Relaxed structures from a DFT study of the aqueous cleavage of the Si-N bond of Si(OH)3-NH2 (a cluster model of silicon nitride) by H2SO4; 3 further explicit waters, its parts already together

They can include metastable forms and fragments. Learned potentials proposed many of the starting structures.

The reactants' complex (13 H, 1 N, 10 O, 1 S and 1 Si atoms, singlet), relaxed in B3LYP-D4 in a continuum of water:
26
pbc="F F F"
O -1.895 -3.047 0.433
Si -1.09 -1.645 0.466
O -0.696 -1.229 -1.04
O 0.103 -1.693 1.546
N -2.229 -0.329 1.026
O -1.15 1.19 -1.748
S -0.576 2.299 -0.925
O -1.326 3.536 -1.14
O 0.859 2.498 -1.307
O -0.63 1.882 0.516
O 2.584 0.783 -0.623
O 1.973 -1.414 -1.777
O 1.436 0.621 1.718
H -1.998 -3.583 1.234
H -0.854 -0.272 -1.36
H 0.666 -0.885 1.694
H -3.1 -0.287 0.479
H -2.505 -0.428 2.013
H 2.083 -1.386 -2.741
H 0.712 1.228 1.413
H 2.378 -0.101 -1.115
H 1.889 1.485 -0.954
H 1.002 -1.457 -1.621
H 2.334 0.647 0.343
H 1.785 0.981 2.548
H -1.754 0.606 0.922

The products' complex (13 H, 1 N, 10 O, 1 S and 1 Si atoms, singlet), relaxed in B3LYP-D4 in a continuum of water:
26
pbc="F F F"
O 1.779 2.263 -0.394
Si 0.336 1.845 -0.996
O 0.298 0.488 -1.874
O -0.223 2.993 -2.006
N -1.622 -2.277 -0.985
O -2.668 1.886 1.654
S -2.092 1.075 0.602
O -1.812 -0.306 1.034
O -2.791 1.122 -0.67
O -0.645 1.714 0.361
O 0.746 -1.059 1.785
O 1.168 -1.802 -0.796
O 2.479 1.07 1.874
H 2.09 1.829 0.454
H -2.019 -3.196 -0.76
H -0.265 3.911 -1.699
H -2.022 -1.942 -1.868
H -1.831 -1.594 -0.225
H 2.021 -2.206 -1.017
H 0.69 -0.349 -1.508
H 0.724 -1.693 2.518
H -0.188 -0.784 1.637
H 1.17 -1.637 0.18
H 1.884 0.281 1.912
H 3.379 0.708 1.855
H -0.588 -2.341 -1.07

An intermediate (13 H, 1 N, 10 O, 1 S and 1 Si atoms, singlet), relaxed in B3LYP-D4 in a continuum of water:
26
pbc="F F F"
O 0.756 -0.743 -1.059
Si 1.036 0.881 -0.728
O -0.099 1.642 0.231
O 2.244 1.721 -1.486
N -0.077 1.294 -2.26
O 0.718 0.418 2.604
S 1.857 -0.261 1.971
O 3.077 -0.212 2.756
O 1.504 -1.637 1.555
O 2.158 0.518 0.652
O -1.029 -2.613 1.639
O -1.718 -1.583 -0.567
O -2.687 0.709 0.019
H 1.172 -1.348 -0.414
H 0.049 1.505 1.19
H 3.085 1.758 -1.008
H 0.32 0.926 -3.131
H -0.185 2.304 -2.392
H -2.202 -0.694 -0.365
H -1.828 1.192 0.096
H -0.109 -2.252 1.712
H -1.513 -2.253 2.399
H -0.81 -1.307 -0.902
H -1.515 -2.028 0.355
H -3.179 1.156 -0.688
H -1.022 0.906 -2.179

A reactant or product on its own (4 H, 7 O, 1 S and 1 Si atoms, singlet), relaxed in B3LYP-D4 in a continuum of water:
13
pbc="F F F"
O 1.312 2.51 -1.358
S 0.37 1.463 -1.152
O -0.122 0.714 -2.268
O -0.828 2.095 -0.358
O 0.981 0.462 -0.113
Si 0.271 -0.92 0.569
O -1.264 -0.393 0.701
O 0.488 -2.22 -0.358
O 1.059 -1.242 1.934
H -1.404 1.381 0.02
H -2.007 -0.964 0.951
H 0.078 -2.279 -1.235
H 1.067 -0.608 2.668
